Relaxed structures from a DFT study of interstitial H in amorphous In-Ga-Zn oxide (In:Ga:Zn = 3:1:2)

They can include metastable forms and reference structures, such as a clean host or a free molecule. Learned potentials proposed many of the starting structures, and made any amorphous part.

A periodic cell (Ga12HIn36O96Zn24, charge +1), relaxed in r2SCAN:
169
Lattice="13.0138 0 0 0 13.0138 0 0 0 13.0138" pbc="T T T"
O 12.225 2.818 0.032
O 2.144 0.741 0.13
In 8.588 4.394 0.251
O 10.787 0.102 0.43
O 3.348 3.166 0.371
In 5.33 4.271 0.429
O 4.683 9.63 0.44
O 7.59 0.002 0.51
O 1.94 8.141 0.594
O 4.642 12.912 0.594
Zn 10.127 9.038 0.677
In 1.364 10.057 1
O 6.982 3.145 1.247
In 1.084 6.393 1.3
O 9.519 10.767 1.311
Zn 12.066 11.882 1.255
Ga 9.248 12.613 1.257
O 12.407 5.106 1.38
Zn 10.776 6.147 1.482
O 4.625 7.146 1.739
O 7.354 8.345 1.685
Zn 2.832 12.941 1.722
Ga 12.349 3.28 1.813
Zn 6.151 12.731 1.879
O 9.068 5.279 2.135
O 12.54 10.142 2.143
In 5.397 9.021 2.232
O 10.283 7.843 2.291
O 2.635 11.12 2.296
In 2.713 3.27 2.35
Zn 8.169 10.084 2.395
O 2.401 5.325 2.528
O 4.797 4.279 2.572
O 0.781 2.658 2.681
O 10.835 2.767 2.714
O 6.404 10.948 2.669
O 12.641 12.878 2.854
O 9.237 0.158 3.021
O 3.099 1.271 3.114
O 0.359 7.09 3.147
Ga 4.617 6.055 3.21
In 8.309 7.187 3.174
In 6.291 3.029 3.299
In 12.025 8.579 3.433
O 6.157 0.859 3.452
In 11.064 0.94 3.725
Zn 1.088 1.021 3.777
In 9.69 4.114 3.84
O 6.306 6.533 4.008
O 4.576 9.313 4.124
O 8.165 9.248 4.192
Zn 12.867 11.412 4.183
O 8.028 2.979 4.332
In 2.855 10.677 4.345
In 1.561 5.986 4.418
O 0.805 9.693 4.497
In 8.037 0.805 4.664
O 8.915 5.933 4.742
O 3.616 6.458 4.719
In 4.401 0.794 4.767
In 6.37 10.566 4.773
O 1.594 12.301 4.939
O 11.438 4.711 4.962
O 4.98 2.836 5.111
O 12.656 1.425 5.177
O 10.928 8.372 5.206
O 11.148 11.673 5.154
O 1.487 4.121 5.268
In 9.681 10.176 5.409
O 4.594 11.771 5.353
O 8.001 11.698 5.508
O 9.865 1.461 5.613
Zn 7.131 5.852 5.613
Zn 3.167 3.4 5.788
In 4.396 8.023 5.833
O 2.819 1.477 6.006
In 12.671 3.356 6.01
In 10.496 6.33 6.001
O 1.097 7.21 6.14
Ga 1.034 9.055 6.181
O 2.885 9.581 6.343
O 6.8 0.939 6.403
Ga 1.684 0.193 6.599
O 6.034 9.411 6.567
In 11.27 0.221 6.671
O 6.609 4.554 6.932
In 5.885 2.637 7.097
O 7.854 6.868 7.184
Zn 9.668 2.659 7.259
O 9.884 4.635 7.339
O 9.212 9.479 7.342
In 4.355 10.938 7.413
O 3.719 4.145 7.48
Ga 7.535 8.621 7.462
O 12.806 9.477 7.451
In 7.648 12.394 7.505
O 0.128 12.714 7.477
O 11.615 2.155 7.707
O 0.086 4.664 7.728
Ga 0.373 6.52 7.657
O 11.572 6.879 7.736
O 4.606 7.235 7.733
Zn 5.076 5.423 7.882
O 2.951 12.485 7.864
O 9.641 12.552 7.898
Zn 10.981 8.742 7.99
O 1.4 2.194 8.474
In 8.04 5.073 8.497
O 5.96 11.77 8.52
O 8.227 2.833 8.63
In 2.019 4.257 8.648
In 0.106 11.049 8.704
H 2.501 12.11 8.707
O 4.999 1.883 8.82
In 11.207 4.964 8.999
O 1.71 6.449 8.95
Zn 3.332 7.624 9.04
Zn 3.057 1.595 9.247
Ga 12.721 2 9.243
O 3.815 9.747 9.169
O 7.208 8.942 9.254
O 6.071 4.933 9.593
O 1.765 11.495 9.805
Zn 10.062 12.337 9.773
Zn 5.429 0.181 9.871
O 9.413 5.708 9.907
O 10.667 8.711 9.924
O 11.645 11.325 10.044
Zn 5.095 3.304 10.2
O 12.034 3.446 10.232
O 10.145 1.174 10.268
Ga 8.514 2.019 10.256
O 3.085 3.584 10.313
In 5.561 9.557 10.279
O 0.681 9.071 10.351
In 8.825 9.447 10.388
O 12.212 6.176 10.533
O 7.166 0.782 10.624
Ga 2.381 9.835 10.56
O 12.965 0.851 10.688
O 3.597 0.56 10.829
Zn 0.97 7.116 10.814
O 2.981 8.017 10.911
O 8.902 11.347 10.967
Zn 5.87 6.064 11.073
In 10.393 7.018 11.272
O 5.664 11.341 11.344
In 12.066 9.847 11.398
O 5.785 7.935 11.586
In 1.448 12.652 11.552
Zn 7.416 12.187 11.722
In 11.317 1.399 11.918
O 5.39 2.535 12.01
O 8.667 2.761 11.974
Zn 2.698 4.465 11.962
In 12.315 4.635 12.037
O 4.258 5.638 12.238
O 8.865 8.296 12.156
O 2.704 10.826 12.163
O 1.204 5.629 12.278
Ga 3.794 1.482 12.485
Zn 7.094 1.79 12.722
O 10.36 5.423 12.669
O 6.972 5.609 12.728
O 11.595 8.314 12.665
O 0.124 11.259 12.699
Ga 4.419 11.275 12.727
In 3.883 7.689 12.804
Zn 7.241 7.577 12.924

A periodic cell (Ga12In36O96Zn24), relaxed in r2SCAN:
168
Lattice="13.0138 0 0 0 13.0138 0 0 0 13.0138" pbc="T T T"
O 12.251 2.779 0.048
O 2.138 0.77 0.101
In 8.611 4.317 0.299
O 10.774 0.113 0.404
O 3.362 3.18 0.358
In 5.351 4.239 0.423
O 4.742 9.642 0.451
O 7.579 12.959 0.477
O 1.983 8.127 0.567
O 4.656 12.907 0.558
Zn 10.208 9.049 0.686
In 1.36 10.047 0.943
O 6.986 3.08 1.243
Zn 12.063 11.888 1.219
Ga 9.242 12.603 1.226
In 1.098 6.406 1.303
O 9.561 10.765 1.326
O 12.428 5.101 1.376
Zn 10.782 6.128 1.503
O 7.388 8.346 1.726
Zn 2.828 12.916 1.666
Ga 12.367 3.278 1.825
O 4.66 7.174 1.782
Zn 6.146 12.734 1.867
O 12.549 10.143 2.121
O 9.075 5.273 2.163
In 2.734 3.284 2.331
O 10.317 7.835 2.299
In 5.44 9.049 2.252
O 2.617 11.106 2.267
Zn 8.21 10.093 2.418
O 2.412 5.337 2.536
O 4.819 4.299 2.575
O 0.803 2.691 2.71
O 10.829 2.801 2.701
O 6.443 10.964 2.686
O 12.643 12.906 2.805
O 9.225 0.187 2.984
O 3.169 1.279 2.984
O 0.373 7.108 3.141
Ga 4.658 6.074 3.239
In 8.34 7.202 3.213
In 6.282 3.019 3.296
O 6.152 0.862 3.443
In 12.038 8.595 3.446
In 11.061 0.953 3.673
Zn 1.127 1.081 3.822
In 9.692 4.124 3.88
O 6.339 6.53 4.029
O 4.58 9.34 4.122
Zn 12.851 11.426 4.12
O 8.197 9.255 4.202
O 8.012 3.003 4.328
In 2.839 10.668 4.312
In 1.587 6.043 4.427
O 0.755 9.682 4.502
In 8.029 0.813 4.642
In 4.334 0.812 4.708
O 3.642 6.501 4.733
O 8.929 5.951 4.78
In 6.36 10.594 4.794
O 1.556 12.273 4.87
O 11.428 4.731 4.997
O 12.588 1.46 5.138
O 4.941 2.815 5.122
O 11.133 11.683 5.12
O 10.945 8.379 5.222
O 1.452 4.221 5.328
O 4.57 11.814 5.31
In 9.687 10.179 5.434
O 8.003 11.717 5.498
O 9.836 1.504 5.59
O 2.524 1.586 5.624
Zn 7.142 5.875 5.651
Zn 3.135 3.446 5.774
In 4.415 8.083 5.865
In 12.667 3.371 6.023
In 10.502 6.362 6.045
O 1.109 7.227 6.183
Ga 1.02 9.073 6.194
O 2.861 9.626 6.3
O 6.847 0.991 6.396
Ga 1.645 0.234 6.491
O 6.084 9.384 6.528
In 11.213 0.249 6.626
O 6.591 4.563 6.944
In 5.874 2.643 7.096
O 7.86 6.87 7.233
Zn 9.636 2.671 7.253
O 9.864 4.647 7.356
O 9.231 9.472 7.361
In 4.202 11.127 7.437
O 0.083 12.818 7.391
O 3.709 4.135 7.473
Ga 7.54 8.634 7.483
O 12.862 9.516 7.52
In 7.628 12.414 7.49
O 11.592 2.191 7.698
Ga 0.385 6.509 7.692
O 4.581 7.24 7.746
O 2.93 12.722 7.694
O 0.091 4.66 7.793
O 11.588 6.902 7.774
Zn 5.051 5.433 7.903
O 9.623 12.554 7.875
Zn 11.024 8.8 8.058
O 1.398 2.176 8.494
In 8.013 5.068 8.526
O 5.912 11.861 8.452
In 0.226 11.212 8.615
O 8.219 2.83 8.651
In 2.035 4.197 8.686
O 4.96 1.866 8.784
Zn 3.023 1.196 9.015
In 11.182 4.926 9.013
O 1.71 6.471 9.014
Zn 3.242 7.707 8.98
O 3.762 9.808 9.032
Ga 12.708 1.979 9.227
O 7.147 8.993 9.258
O 6.044 4.91 9.605
Zn 10.087 12.264 9.74
Zn 5.426 0.18 9.87
O 9.391 5.665 9.947
O 11.648 11.187 9.861
O 1.74 11.468 9.888
O 10.607 8.665 9.963
O 10.122 1.105 10.235
Zn 4.996 3.266 10.161
Ga 8.513 1.979 10.254
O 11.979 3.386 10.264
In 5.406 9.382 10.293
O 3.078 3.676 10.365
O 12.162 6.108 10.547
O 0.807 8.921 10.518
In 8.747 9.394 10.452
O 7.154 0.759 10.648
Ga 2.414 9.875 10.578
O 12.902 0.792 10.65
O 3.61 0.55 10.807
Zn 0.87 7.031 10.845
O 3.407 8.256 10.884
O 8.943 11.307 10.986
Zn 5.91 6.028 11.101
In 10.372 6.983 11.306
In 12.097 9.806 11.308
O 5.654 11.245 11.282
In 1.425 12.661 11.555
O 5.941 7.873 11.653
Zn 7.397 12.108 11.677
In 11.269 1.428 11.888
O 5.394 2.532 11.989
O 8.73 2.687 11.997
Zn 2.713 4.519 12.001
In 12.303 4.594 12.06
O 8.902 8.27 12.224
O 2.707 10.845 12.22
O 1.183 5.643 12.277
O 4.283 5.664 12.288
Ga 3.788 1.492 12.441
O 11.639 8.301 12.643
Zn 7.087 1.738 12.688
O 10.358 5.379 12.7
O 0.086 11.24 12.654
Ga 4.449 11.268 12.699
O 7.01 5.539 12.761
In 3.96 7.703 12.847
Zn 7.307 7.503 13.007

A periodic cell (Ga12In36O96Zn24), relaxed in HSE06:
168
Lattice="13.0138 0 0 0 13.0138 0 0 0 13.0138" pbc="T T T"
O 12.203 2.805 0.035
O 2.158 0.751 0.071
In 8.591 4.339 0.304
O 10.795 0.09 0.434
O 3.36 3.169 0.357
In 5.336 4.234 0.432
O 4.718 9.634 0.475
O 7.595 12.97 0.488
O 1.981 8.11 0.565
O 4.664 12.887 0.561
Zn 10.203 9.052 0.692
In 1.369 10.027 0.941
Ga 9.25 12.602 1.245
O 6.961 3.094 1.251
In 1.094 6.392 1.299
O 9.547 10.766 1.342
Zn 12.071 11.848 1.252
O 12.414 5.111 1.371
Zn 10.767 6.131 1.491
Zn 2.843 12.905 1.647
O 7.376 8.336 1.744
Ga 12.353 3.294 1.812
O 4.655 7.179 1.793
Zn 6.159 12.725 1.872
O 12.554 10.083 2.083
O 9.072 5.271 2.165
In 2.711 3.272 2.31
O 10.315 7.834 2.299
In 5.433 9.045 2.261
O 2.595 11.101 2.269
Zn 8.196 10.083 2.425
O 2.382 5.306 2.517
O 4.812 4.294 2.585
O 0.79 2.656 2.652
O 10.831 2.814 2.708
O 6.434 10.954 2.703
O 12.607 12.873 2.85
O 9.236 0.198 2.997
O 3.15 1.277 2.973
O 0.394 7.102 3.14
Ga 4.702 6.073 3.24
In 8.347 7.203 3.223
In 6.27 3.005 3.29
In 12.055 8.579 3.433
O 6.148 0.859 3.452
In 11.06 0.982 3.677
Zn 1.108 1.079 3.817
In 9.677 4.125 3.872
O 6.374 6.494 4.022
O 4.575 9.35 4.124
O 8.202 9.251 4.208
Zn 12.835 11.438 4.198
O 8.008 2.998 4.296
In 2.832 10.668 4.308
In 1.619 6.042 4.41
O 0.744 9.691 4.507
In 8.039 0.822 4.643
In 4.305 0.804 4.679
O 3.658 6.524 4.705
O 8.951 5.963 4.788
In 6.351 10.598 4.803
O 1.566 12.267 4.872
O 11.417 4.699 4.987
O 12.586 1.469 5.135
O 4.93 2.782 5.12
O 10.96 8.358 5.196
O 11.117 11.647 5.181
O 1.445 4.215 5.282
O 4.564 11.825 5.31
In 9.682 10.148 5.435
O 7.987 11.714 5.5
O 9.849 1.5 5.585
O 2.516 1.572 5.622
Zn 7.164 5.859 5.662
Zn 3.114 3.43 5.788
In 4.391 8.101 5.867
In 12.676 3.37 6.012
In 10.554 6.343 6.01
O 1.125 7.229 6.168
Ga 1.018 9.072 6.191
O 2.855 9.637 6.292
O 6.935 1.037 6.423
Ga 1.646 0.22 6.489
O 6.074 9.38 6.519
In 11.201 0.246 6.634
O 6.599 4.53 6.948
In 5.861 2.633 7.064
Zn 9.659 2.684 7.27
O 7.757 6.855 7.276
O 9.226 9.422 7.336
O 9.877 4.67 7.352
In 4.204 11.14 7.446
O 0.077 12.79 7.364
O 3.686 4.164 7.46
Ga 7.519 8.628 7.491
O 12.875 9.515 7.528
In 7.642 12.422 7.477
O 11.606 2.174 7.697
Ga 0.408 6.498 7.669
O 11.613 6.893 7.744
O 4.54 7.229 7.718
O 2.925 12.717 7.693
O 0.11 4.656 7.766
Zn 5.067 5.433 7.889
O 9.621 12.563 7.896
Zn 11.026 8.776 8.056
O 5.915 11.903 8.419
O 1.402 2.186 8.506
In 8.015 5.064 8.533
In 0.214 11.214 8.613
O 8.289 2.863 8.701
In 2.036 4.199 8.686
O 4.96 1.896 8.758
Zn 3.024 1.197 9.009
In 11.181 4.959 9.002
O 1.701 6.467 9.012
Zn 3.242 7.699 8.988
O 3.781 9.82 9.037
Ga 12.713 2.007 9.236
O 7.149 9.04 9.259
O 6.045 4.928 9.604
Zn 5.456 0.226 9.844
Zn 10.089 12.272 9.759
O 9.398 5.705 9.921
O 11.672 11.213 9.892
O 1.725 11.457 9.885
O 10.598 8.686 9.955
Zn 4.991 3.284 10.153
O 12 3.431 10.23
O 10.137 1.104 10.309
Ga 8.542 1.998 10.291
In 5.409 9.379 10.302
O 3.077 3.707 10.359
O 12.141 6.126 10.547
O 0.819 8.919 10.534
In 8.746 9.402 10.455
Ga 2.422 9.874 10.573
O 7.17 0.776 10.655
O 12.937 0.821 10.662
O 3.64 0.558 10.787
Zn 0.857 7.022 10.839
O 3.422 8.261 10.882
O 8.937 11.304 10.984
Zn 5.902 6.021 11.123
In 10.361 7.003 11.298
In 12.117 9.811 11.304
O 5.679 11.211 11.305
In 1.431 12.638 11.551
O 5.931 7.875 11.654
Zn 7.402 12.123 11.678
In 11.327 1.366 11.924
O 5.383 2.541 11.989
O 8.686 2.73 12.013
Zn 2.707 4.521 12.007
In 12.27 4.604 12.043
O 8.889 8.274 12.211
O 2.722 10.839 12.206
O 1.156 5.624 12.277
O 4.275 5.666 12.314
Ga 3.793 1.49 12.421
O 11.612 8.325 12.615
Zn 7.081 1.753 12.697
O 10.336 5.397 12.688
O 0.109 11.235 12.664
Ga 4.46 11.253 12.697
O 6.992 5.544 12.783
In 3.958 7.704 12.853
Zn 7.297 7.516 13.009

A periodic cell (Ga12HIn36O96Zn24, charge +1), relaxed in r2SCAN:
169
Lattice="13.0138 0 0 0 13.0138 0 0 0 13.0138" pbc="T T T"
O 12.216 2.798 0.029
O 2.138 0.75 0.116
In 8.6 4.326 0.292
O 10.788 0.102 0.428
O 3.35 3.16 0.37
In 5.334 4.243 0.43
O 1.95 8.12 0.53
O 4.655 9.642 0.459
O 7.581 12.973 0.482
O 4.643 12.915 0.576
Zn 10.202 9.039 0.7
In 1.368 10.044 0.954
O 6.979 3.091 1.245
Zn 12.044 11.845 1.246
Ga 9.242 12.6 1.231
In 1.08 6.401 1.29
O 9.563 10.762 1.333
O 12.412 5.106 1.365
Zn 10.768 6.136 1.489
O 7.371 8.345 1.727
Zn 2.826 12.936 1.701
Ga 12.346 3.281 1.805
O 4.644 7.156 1.763
Zn 6.154 12.735 1.866
O 12.533 10.088 2.073
O 9.065 5.273 2.158
In 5.418 9.039 2.231
In 2.708 3.271 2.347
O 10.298 7.831 2.308
O 2.599 11.122 2.287
Zn 8.2 10.084 2.405
O 2.387 5.321 2.516
O 4.802 4.29 2.569
O 0.775 2.647 2.664
O 10.826 2.789 2.707
O 6.432 10.957 2.664
O 12.622 12.852 2.851
O 9.231 0.172 2.993
O 3.091 1.268 3.099
O 0.377 7.106 3.142
Ga 4.64 6.061 3.225
In 8.325 7.197 3.21
In 6.289 3.034 3.297
O 6.149 0.865 3.438
In 12.035 8.59 3.44
In 11.058 0.954 3.694
Zn 1.076 1.015 3.756
In 9.689 4.123 3.866
O 6.311 6.546 4.032
O 4.582 9.335 4.114
O 8.177 9.257 4.206
Zn 12.854 11.441 4.222
O 8.022 2.992 4.33
In 2.844 10.686 4.33
In 1.564 5.994 4.416
O 0.752 9.712 4.504
In 8.036 0.813 4.635
In 4.394 0.814 4.75
O 3.614 6.471 4.713
O 8.915 5.945 4.778
In 6.376 10.583 4.767
O 1.588 12.316 4.939
O 11.443 4.725 4.973
O 4.974 2.854 5.105
O 12.643 1.44 5.155
O 10.935 8.381 5.217
O 11.138 11.675 5.18
O 1.481 4.126 5.257
O 4.586 11.794 5.329
In 9.675 10.176 5.436
O 8.008 11.717 5.493
O 9.856 1.489 5.592
Zn 7.125 5.882 5.644
Zn 3.168 3.428 5.793
In 4.396 8.049 5.822
O 2.822 1.504 5.997
In 12.676 3.367 6.014
In 10.514 6.35 6.008
O 1.088 7.213 6.154
Ga 1.022 9.061 6.18
O 2.863 9.598 6.292
O 6.822 0.974 6.376
Ga 1.68 0.231 6.584
O 6.027 9.442 6.561
In 11.246 0.255 6.653
O 6.589 4.569 6.943
In 5.891 2.647 7.086
Zn 9.645 2.678 7.245
O 7.801 6.891 7.23
O 9.861 4.653 7.336
O 9.188 9.48 7.364
In 4.371 10.993 7.385
O 3.683 4.2 7.479
Ga 7.494 8.649 7.505
O 12.828 9.45 7.504
In 7.663 12.429 7.484
O 0.114 12.778 7.455
O 11.603 2.191 7.691
O 0.087 4.695 7.747
Ga 0.358 6.553 7.684
O 4.584 7.262 7.722
O 11.555 6.895 7.763
Zn 5.06 5.453 7.895
O 2.928 12.526 7.867
O 9.653 12.548 7.891
Zn 10.947 8.755 8.04
O 1.382 2.212 8.47
In 8.015 5.081 8.507
O 5.952 11.88 8.455
O 8.217 2.832 8.633
In 0.087 11.115 8.643
In 2.004 4.275 8.665
H 2.486 12.125 8.692
O 4.982 1.916 8.801
In 11.176 4.949 8.997
O 1.69 6.505 9.004
Zn 3.254 7.711 8.967
O 3.775 9.827 9.05
Zn 3.045 1.59 9.221
Ga 12.703 1.999 9.235
O 7.122 8.995 9.285
O 6.054 4.943 9.602
Zn 5.415 0.198 9.841
O 1.713 11.491 9.806
Zn 10.045 12.288 9.772
O 9.385 5.687 9.925
O 10.601 8.701 9.961
O 11.634 11.263 9.998
O 10.132 1.137 10.236
Ga 8.51 1.995 10.249
Zn 5.074 3.316 10.194
O 11.997 3.428 10.233
O 3.066 3.59 10.318
In 5.394 9.385 10.342
O 12.156 6.141 10.533
O 0.777 8.971 10.485
In 8.735 9.416 10.46
O 7.147 0.773 10.634
Ga 2.406 9.883 10.551
O 12.928 0.836 10.67
O 3.597 0.565 10.807
Zn 0.863 7.066 10.849
O 3.367 8.242 10.872
O 8.916 11.324 11.009
Zn 5.912 6.042 11.11
In 10.356 6.995 11.293
O 5.636 11.256 11.302
In 12.077 9.806 11.368
In 1.41 12.659 11.556
O 5.905 7.877 11.692
Zn 7.368 12.133 11.68
In 11.272 1.402 11.905
O 5.387 2.534 11.997
O 8.707 2.704 11.988
Zn 2.699 4.464 11.973
In 12.289 4.611 12.041
O 4.259 5.632 12.248
O 8.89 8.278 12.222
O 2.691 10.871 12.165
O 1.189 5.628 12.25
Ga 3.791 1.477 12.468
Zn 7.088 1.751 12.695
O 10.342 5.391 12.686
O 11.625 8.271 12.653
O 0.099 11.246 12.669
Ga 4.423 11.277 12.707
O 6.993 5.544 12.765
In 3.926 7.673 12.835
Zn 7.306 7.5 13.012

A periodic cell (Ga12HIn36O96Zn24, charge +1), relaxed in HSE06:
169
Lattice="13.0138 0 0 0 13.0138 0 0 0 13.0138" pbc="T T T"
O 12.173 2.82 0.017
Zn 7.299 7.513 0.004
O 2.155 0.729 0.091
In 8.584 4.347 0.3
O 3.349 3.145 0.367
In 5.322 4.238 0.441
O 10.805 0.079 0.453
O 1.948 8.1 0.531
O 4.632 9.635 0.486
O 7.595 12.981 0.492
O 4.649 12.896 0.578
Zn 10.204 9.046 0.706
In 1.371 10.02 0.951
Ga 9.248 12.599 1.249
O 6.958 3.103 1.255
In 1.077 6.384 1.285
O 9.549 10.764 1.349
Zn 12.055 11.812 1.274
O 12.399 5.113 1.356
Zn 10.754 6.138 1.478
O 7.36 8.335 1.748
Zn 2.832 12.917 1.684
Ga 12.332 3.295 1.792
O 4.64 7.161 1.773
Zn 6.166 12.726 1.872
O 12.535 10.033 2.036
O 9.064 5.272 2.162
In 5.411 9.035 2.241
In 2.684 3.257 2.322
O 10.295 7.83 2.308
O 2.575 11.109 2.289
Zn 8.185 10.075 2.413
O 2.356 5.287 2.499
O 0.761 2.62 2.614
O 4.796 4.284 2.575
O 10.828 2.804 2.712
O 6.423 10.947 2.678
O 12.586 12.827 2.889
O 9.238 0.187 3.005
O 3.07 1.263 3.08
O 0.391 7.096 3.139
Ga 4.684 6.059 3.226
In 8.332 7.198 3.221
In 6.275 3.019 3.292
O 6.142 0.861 3.449
In 12.05 8.574 3.428
Zn 1.052 1.014 3.748
In 11.053 0.984 3.695
In 9.674 4.126 3.861
O 6.346 6.506 4.024
O 4.582 9.339 4.117
O 8.177 9.256 4.216
O 8.016 2.991 4.298
In 2.836 10.68 4.324
Zn 12.837 11.454 4.291
In 1.592 5.992 4.398
O 0.737 9.718 4.505
In 8.042 0.825 4.639
In 4.357 0.804 4.718
O 3.627 6.49 4.683
O 8.935 5.957 4.785
In 6.37 10.586 4.774
O 1.593 12.307 4.933
O 11.428 4.698 4.968
O 12.633 1.453 5.147
O 4.958 2.821 5.098
O 1.47 4.128 5.23
O 10.945 8.364 5.19
O 11.123 11.642 5.24
O 4.581 11.8 5.322
In 9.67 10.15 5.439
O 7.992 11.716 5.497
O 9.866 1.49 5.588
Zn 7.147 5.863 5.656
Zn 3.142 3.409 5.808
In 4.365 8.061 5.82
O 2.807 1.486 5.982
In 12.678 3.368 6.005
In 10.557 6.337 5.981
O 1.098 7.214 6.138
Ga 1.015 9.059 6.173
O 2.854 9.6 6.276
O 6.91 1.026 6.407
Ga 1.688 0.204 6.577
O 6.012 9.448 6.561
In 11.234 0.256 6.657
O 6.6 4.535 6.95
In 5.863 2.639 7.053
Zn 9.664 2.692 7.265
O 9.872 4.677 7.335
O 7.703 6.878 7.268
O 9.181 9.435 7.341
In 4.389 10.989 7.385
O 0.11 12.765 7.427
O 3.668 4.223 7.465
Ga 7.474 8.645 7.514
O 12.844 9.459 7.511
In 7.677 12.44 7.473
O 11.617 2.179 7.691
O 0.099 4.694 7.725
Ga 0.374 6.545 7.661
O 11.576 6.896 7.735
O 4.541 7.247 7.692
O 2.921 12.479 7.839
Zn 5.079 5.454 7.882
O 9.652 12.564 7.908
Zn 10.952 8.744 8.045
O 5.957 11.918 8.423
O 1.388 2.234 8.493
In 8.019 5.077 8.516
In 0.093 11.128 8.633
O 8.29 2.869 8.692
In 2.006 4.289 8.656
H 2.494 12.11 8.674
O 4.982 1.95 8.784
In 11.173 4.981 8.989
O 1.682 6.5 8.998
Zn 3.253 7.708 8.971
O 3.795 9.827 9.052
Ga 12.708 2.028 9.243
Zn 3.044 1.648 9.274
O 7.122 9.034 9.288
O 6.057 4.966 9.605
Zn 5.44 0.243 9.808
O 1.711 11.484 9.802
Zn 10.058 12.292 9.785
O 9.392 5.731 9.9
O 10.59 8.719 9.957
O 11.662 11.271 10.002
Zn 5.088 3.335 10.193
O 12.009 3.468 10.206
O 10.146 1.128 10.313
Ga 8.54 2.01 10.289
O 3.071 3.618 10.306
In 5.396 9.38 10.352
O 12.138 6.156 10.536
O 0.794 8.965 10.498
In 8.733 9.42 10.465
Ga 2.417 9.88 10.545
O 7.159 0.792 10.642
O 12.961 0.858 10.677
O 3.627 0.574 10.798
Zn 0.852 7.054 10.844
O 3.385 8.247 10.872
O 8.91 11.32 10.996
Zn 5.908 6.038 11.135
In 10.348 7.014 11.289
O 5.662 11.219 11.329
In 12.099 9.81 11.354
In 1.418 12.636 11.552
O 5.897 7.881 11.699
Zn 7.375 12.147 11.677
In 11.33 1.345 11.938
O 5.381 2.544 12.001
O 8.67 2.744 12.006
Zn 2.698 4.462 11.978
In 12.258 4.619 12.026
O 1.166 5.606 12.248
O 8.879 8.282 12.212
O 2.708 10.865 12.151
O 4.253 5.632 12.274
Ga 3.803 1.466 12.462
O 11.603 8.299 12.624
Zn 7.086 1.764 12.706
O 10.322 5.407 12.676
O 0.12 11.237 12.674
Ga 4.434 11.261 12.707
O 6.978 5.55 12.789
In 3.925 7.675 12.843
